Relaxed structures from a DFT study of B in place of Ga at the 180° domain wall on (21-30) in wurtzite GaN

They can include metastable forms and reference structures, such as a clean host or a free molecule. Learned potentials proposed many of the starting structures, and made any amorphous part.

The defect with the wall at one place (BGa107N108), relaxed in r2SCAN+rVV10:
216
Lattice="10.3488 0 0 0 8.4054 0 -0.0001 2.9988 28.1843" pbc="T T T"
N 2.778 0.242 0.392
N 7.954 0.242 0.393
Ga 4.755 0.26 0.4
Ga 9.93 0.26 0.402
N 0.19 2.034 0.749
Ga 2.168 2.014 0.748
N 5.365 2.032 0.746
Ga 7.343 2.014 0.749
N 2.773 5.654 1.446
N 7.949 5.655 1.447
Ga 4.754 5.66 1.457
Ga 9.929 5.66 1.461
Ga 2.147 7.443 1.755
Ga 7.322 7.443 1.755
N 0.206 7.454 1.77
N 5.381 7.453 1.766
N 2.789 2.65 2.463
Ga 4.733 2.649 2.457
N 7.964 2.65 2.463
Ga 9.907 2.649 2.461
N 0.202 4.444 2.822
Ga 2.147 4.448 2.806
N 5.378 4.444 2.813
Ga 7.323 4.448 2.806
N 2.785 8.051 3.499
Ga 4.733 8.055 3.505
N 7.96 8.051 3.499
Ga 9.908 8.055 3.51
Ga 2.148 1.445 3.853
N 5.373 1.45 3.851
Ga 7.323 1.445 3.853
N 0.198 1.452 3.859
N 2.785 5.044 4.548
N 7.961 5.045 4.548
Ga 4.734 5.047 4.55
Ga 9.909 5.047 4.562
Ga 2.151 6.85 4.889
N 5.374 6.85 4.889
Ga 7.326 6.85 4.889
N 0.199 6.852 4.897
N 2.786 2.047 5.588
Ga 4.737 2.047 5.587
N 7.962 2.047 5.588
Ga 9.911 2.049 5.598
Ga 2.149 3.849 5.942
N 5.375 3.849 5.938
Ga 7.327 3.849 5.94
N 0.198 3.851 5.96
N 2.787 7.448 6.627
Ga 4.738 7.449 6.626
N 7.962 7.449 6.626
Ga 9.912 7.451 6.636
N 0.199 0.849 6.99
Ga 2.15 0.845 6.977
N 5.375 0.845 6.974
Ga 7.326 0.846 6.976
N 2.785 4.447 7.68
Ga 4.737 4.447 7.675
N 7.965 4.447 7.677
Ga 9.915 4.448 7.707
N 0.2 6.26 8.034
Ga 2.15 6.252 8.02
N 5.377 6.25 8.015
Ga 7.328 6.251 8.017
N 2.79 1.443 8.71
Ga 4.74 1.444 8.709
N 7.963 1.445 8.711
Ga 9.912 1.449 8.73
N 0.201 3.243 9.114
Ga 2.152 3.242 9.07
N 5.375 3.245 9.06
Ga 7.327 3.245 9.064
Ga 4.74 6.851 9.75
N 2.79 6.853 9.754
N 7.965 6.854 9.75
Ga 9.916 6.865 9.773
N 0.202 8.68 10.141
Ga 2.153 8.657 10.105
N 5.376 8.652 10.099
Ga 7.328 8.654 10.103
N 2.783 3.827 10.81
Ga 4.747 3.831 10.802
N 7.972 3.848 10.792
Ga 9.915 3.838 10.868
N 0.214 5.643 11.133
Ga 2.16 5.641 11.132
N 5.374 5.64 11.129
Ga 7.324 5.646 11.129
N 7.975 9.243 11.836
N 2.782 9.267 11.838
Ga 4.748 9.261 11.835
Ga 9.918 9.27 11.897
N 5.438 2.645 12.18
Ga 2.103 2.655 12.213
Ga 7.403 2.651 12.201
N 0.121 2.715 12.418
N 2.786 6.22 12.876
Ga 4.747 6.229 12.87
N 7.973 6.241 12.856
Ga 9.916 6.173 12.872
N 0.214 7.989 13.215
Ga 2.161 8.026 13.201
N 5.374 8.035 13.205
Ga 7.324 8.034 13.206
N 2.845 3.248 13.889
Ga 4.769 3.24 13.898
N 8.253 3.25 13.896
B 9.919 3.23 13.901
N 0.128 4.777 14.188
Ga 2.099 4.986 14.23
N 5.443 5.019 14.233
Ga 7.401 5.005 14.235
N 2.797 8.671 14.926
Ga 4.749 8.673 14.94
N 7.987 8.652 14.93
Ga 9.919 8.71 14.899
N 0.115 2.204 15.047
N 5.444 2.038 15.224
Ga 2.126 2.054 15.184
Ga 7.442 2.063 15.223
N 2.769 5.648 15.915
Ga 9.933 5.641 15.885
Ga 4.763 5.666 15.924
N 7.963 5.671 15.941
N 0.2 7.447 16.232
Ga 2.177 7.428 16.265
N 5.365 7.442 16.285
Ga 7.348 7.438 16.28
N 2.187 2.632 17.034
Ga 0.213 2.689 16.993
Ga 5.46 2.658 17.063
N 7.43 2.66 17.075
Ga 2.83 4.399 17.406
N 4.809 4.419 17.415
Ga 8.027 4.433 17.433
N 9.999 4.45 17.417
Ga 0.252 8.05 18.097
N 2.232 8.047 18.106
Ga 5.426 8.06 18.127
N 7.406 8.061 18.121
Ga 2.85 9.842 18.398
Ga 8.043 9.844 18.424
N 4.797 9.856 18.421
N 9.982 9.855 18.38
N 2.223 5.044 19.123
Ga 5.445 5.047 19.122
Ga 0.282 5.051 19.123
N 7.389 5.057 19.138
Ga 2.861 6.845 19.465
N 4.804 6.842 19.481
N 9.981 6.847 19.47
Ga 8.035 6.853 19.475
N 2.225 10.447 20.149
Ga 0.277 10.454 20.139
Ga 5.448 10.452 20.165
N 7.399 10.451 20.164
Ga 2.862 3.84 20.512
N 4.811 3.846 20.516
Ga 8.035 3.845 20.518
N 9.985 3.846 20.507
Ga 0.276 7.45 21.207
N 2.224 7.443 21.206
Ga 5.45 7.447 21.216
N 7.399 7.448 21.215
Ga 2.858 9.249 21.544
N 9.988 9.256 21.538
N 4.811 9.25 21.552
Ga 8.035 9.252 21.553
Ga 0.274 4.442 22.246
N 2.224 4.443 22.246
Ga 5.449 4.444 22.252
N 7.399 4.446 22.252
Ga 2.861 6.246 22.596
N 4.811 6.246 22.601
Ga 8.037 6.248 22.601
N 9.987 6.247 22.595
Ga 0.274 9.85 23.285
N 2.225 9.846 23.287
Ga 5.448 9.848 23.294
N 7.4 9.848 23.294
Ga 2.864 3.244 23.634
N 4.813 3.246 23.641
Ga 8.039 3.245 23.637
N 9.987 3.247 23.638
Ga 0.276 6.848 24.332
N 2.226 6.842 24.334
Ga 5.451 6.848 24.335
N 7.4 6.843 24.337
Ga 2.865 8.643 24.675
N 4.814 8.648 24.685
Ga 8.04 8.644 24.678
N 9.989 8.649 24.68
Ga 0.277 3.844 25.38
N 2.221 3.848 25.371
Ga 5.451 3.844 25.382
N 7.396 3.849 25.374
Ga 2.866 5.643 25.728
N 4.809 5.643 25.724
Ga 8.04 5.644 25.73
N 9.984 5.643 25.723
N 2.218 9.244 26.416
N 7.393 9.245 26.419
Ga 0.277 9.255 26.428
Ga 5.452 9.255 26.43
Ga 2.844 11.037 26.728
N 4.824 11.042 26.74
Ga 8.019 11.037 26.73
N 10 11.043 26.741
Ga 0.256 6.279 27.439
N 2.233 6.259 27.439
Ga 5.431 6.279 27.439
N 7.408 6.26 27.441
Ga 2.843 8.033 27.785
Ga 8.019 8.033 27.787
N 4.819 8.05 27.793
N 9.995 8.051 27.794

The defect with the wall at one place (BGa107N108), relaxed in r2SCAN+rVV10:
216
Lattice="10.3488 0 0 0 8.4054 0 -0.0001 2.9988 28.1843" pbc="T T T"
N 2.779 0.242 0.393
N 7.955 0.242 0.393
Ga 4.756 0.26 0.401
Ga 9.931 0.26 0.402
N 0.191 2.034 0.748
Ga 2.168 2.014 0.748
N 5.366 2.033 0.746
Ga 7.344 2.014 0.748
N 2.774 5.654 1.447
N 7.949 5.655 1.446
Ga 4.755 5.661 1.458
Ga 9.93 5.66 1.461
Ga 2.147 7.443 1.756
Ga 7.322 7.443 1.756
N 0.206 7.454 1.77
N 5.381 7.453 1.767
N 2.789 2.65 2.463
Ga 4.733 2.649 2.457
N 7.964 2.65 2.463
Ga 9.907 2.649 2.461
N 0.202 4.444 2.822
Ga 2.147 4.448 2.807
N 5.377 4.444 2.814
Ga 7.323 4.448 2.806
N 2.784 8.051 3.5
Ga 4.733 8.055 3.506
N 7.959 8.051 3.499
Ga 9.907 8.055 3.511
Ga 2.147 1.446 3.853
N 5.372 1.45 3.851
Ga 7.322 1.445 3.853
N 0.198 1.452 3.858
N 2.784 5.044 4.549
N 7.96 5.045 4.548
Ga 4.733 5.047 4.551
Ga 9.908 5.047 4.563
Ga 2.149 6.85 4.89
N 5.373 6.85 4.889
Ga 7.324 6.85 4.889
N 0.198 6.852 4.897
N 2.785 2.047 5.588
Ga 4.735 2.047 5.587
N 7.96 2.047 5.587
Ga 9.91 2.049 5.597
Ga 2.147 3.849 5.943
N 5.373 3.849 5.939
Ga 7.325 3.849 5.939
N 0.197 3.851 5.961
N 2.785 7.448 6.628
Ga 4.736 7.449 6.627
N 7.96 7.449 6.626
Ga 9.91 7.451 6.636
N 0.197 0.849 6.989
Ga 2.148 0.846 6.977
N 5.373 0.845 6.973
Ga 7.323 0.846 6.975
N 2.782 4.446 7.681
Ga 4.734 4.447 7.675
N 7.962 4.446 7.676
Ga 9.912 4.448 7.707
N 5.374 6.25 8.015
N 0.197 6.26 8.034
Ga 2.147 6.252 8.02
Ga 7.325 6.25 8.017
N 2.786 1.444 8.709
Ga 4.736 1.444 8.708
N 7.96 1.445 8.709
Ga 9.909 1.45 8.728
N 0.198 3.243 9.114
Ga 2.149 3.243 9.072
N 5.372 3.245 9.061
Ga 7.324 3.245 9.064
N 2.786 6.853 9.755
Ga 4.736 6.85 9.751
N 7.961 6.853 9.75
Ga 9.912 6.865 9.773
N 0.198 8.681 10.138
Ga 2.148 8.657 10.103
N 5.372 8.652 10.097
Ga 7.324 8.654 10.099
N 2.778 3.827 10.812
Ga 4.742 3.832 10.804
N 7.968 3.848 10.79
Ga 9.911 3.839 10.868
N 0.21 5.643 11.133
Ga 2.155 5.641 11.134
N 5.369 5.641 11.131
Ga 7.32 5.644 11.129
N 7.969 9.243 11.83
N 2.776 9.268 11.835
Ga 4.741 9.261 11.831
Ga 9.912 9.27 11.893
N 5.433 2.643 12.182
Ga 2.099 2.653 12.218
Ga 7.4 2.65 12.201
N 0.115 2.714 12.419
N 2.781 6.224 12.88
Ga 4.744 6.228 12.875
N 7.968 6.241 12.857
Ga 9.912 6.171 12.874
N 0.208 7.989 13.209
Ga 2.154 8.032 13.201
N 5.368 8.039 13.202
Ga 7.319 8.035 13.199
N 2.832 3.24 13.894
Ga 4.761 3.244 13.893
N 8.242 3.242 13.892
B 9.915 3.237 13.887
N 0.117 4.778 14.187
Ga 2.096 4.984 14.222
N 5.435 5.023 14.238
Ga 7.399 5.001 14.228
N 2.785 8.681 14.924
Ga 4.742 8.666 14.934
N 7.974 8.655 14.919
Ga 9.911 8.698 14.891
N 0.119 2.201 15.063
Ga 2.095 2.07 15.235
Ga 7.395 2.064 15.245
N 5.437 2.047 15.26
N 2.787 5.634 15.935
Ga 9.913 5.613 15.923
Ga 4.74 5.647 15.956
N 7.979 5.648 15.966
N 0.193 7.436 16.221
Ga 2.176 7.431 16.25
N 5.36 7.437 16.276
Ga 7.348 7.437 16.265
Ga 9.921 2.712 16.891
N 2.765 2.649 16.952
Ga 4.76 2.673 16.958
N 7.958 2.676 16.973
Ga 2.177 4.429 17.316
N 5.357 4.447 17.329
Ga 7.337 4.439 17.322
N 0.204 4.458 17.315
Ga 0.254 8.05 18.083
N 2.23 8.036 18.097
Ga 5.434 8.064 18.115
N 7.41 8.054 18.108
Ga 2.839 9.81 18.446
Ga 8.036 9.824 18.445
N 10.018 9.844 18.392
N 4.815 9.836 18.453
Ga 0.258 5.06 19.159
N 2.241 5.051 19.157
Ga 5.427 5.06 19.173
N 7.407 5.059 19.162
Ga 2.866 6.84 19.463
Ga 8.039 6.845 19.465
N 4.806 6.853 19.48
N 9.98 6.854 19.465
Ga 0.281 10.451 20.132
N 2.224 10.449 20.162
Ga 5.458 10.451 20.16
N 7.405 10.453 20.162
Ga 2.866 3.841 20.51
N 4.811 3.838 20.524
Ga 8.041 3.846 20.509
N 9.985 3.838 20.51
N 2.229 7.448 21.206
Ga 0.281 7.454 21.206
Ga 5.456 7.454 21.217
N 7.404 7.45 21.209
N 9.992 9.257 21.54
Ga 2.866 9.248 21.554
Ga 8.041 9.25 21.554
N 4.817 9.255 21.558
Ga 0.28 4.442 22.249
N 2.229 4.441 22.249
Ga 5.455 4.443 22.258
N 7.404 4.443 22.251
Ga 2.864 6.246 22.594
N 4.816 6.247 22.599
Ga 8.039 6.247 22.595
N 9.991 6.247 22.591
Ga 0.277 9.85 23.286
N 2.229 9.848 23.292
Ga 5.452 9.849 23.297
N 7.404 9.849 23.293
Ga 2.867 3.245 23.637
N 4.816 3.247 23.645
Ga 8.042 3.246 23.637
N 9.991 3.247 23.639
Ga 0.279 6.847 24.33
N 2.229 6.842 24.333
Ga 5.454 6.848 24.335
N 7.404 6.843 24.334
Ga 2.868 8.643 24.677
N 4.817 8.648 24.687
Ga 8.043 8.643 24.677
N 9.992 8.649 24.68
Ga 0.279 3.844 25.381
N 2.224 3.848 25.373
Ga 5.454 3.845 25.385
N 7.399 3.849 25.374
Ga 2.868 5.644 25.728
N 4.812 5.643 25.724
Ga 8.043 5.644 25.729
N 9.987 5.644 25.721
N 2.22 9.244 26.417
N 7.396 9.245 26.418
Ga 0.279 9.255 26.428
Ga 5.454 9.255 26.431
Ga 2.846 11.036 26.73
N 4.827 11.042 26.742
Ga 8.021 11.037 26.73
N 10.002 11.043 26.741
Ga 0.258 6.279 27.438
N 2.235 6.259 27.439
Ga 5.433 6.279 27.439
N 7.41 6.26 27.44
Ga 2.845 8.033 27.786
Ga 8.021 8.033 27.786
N 4.821 8.051 27.794
N 9.997 8.051 27.795
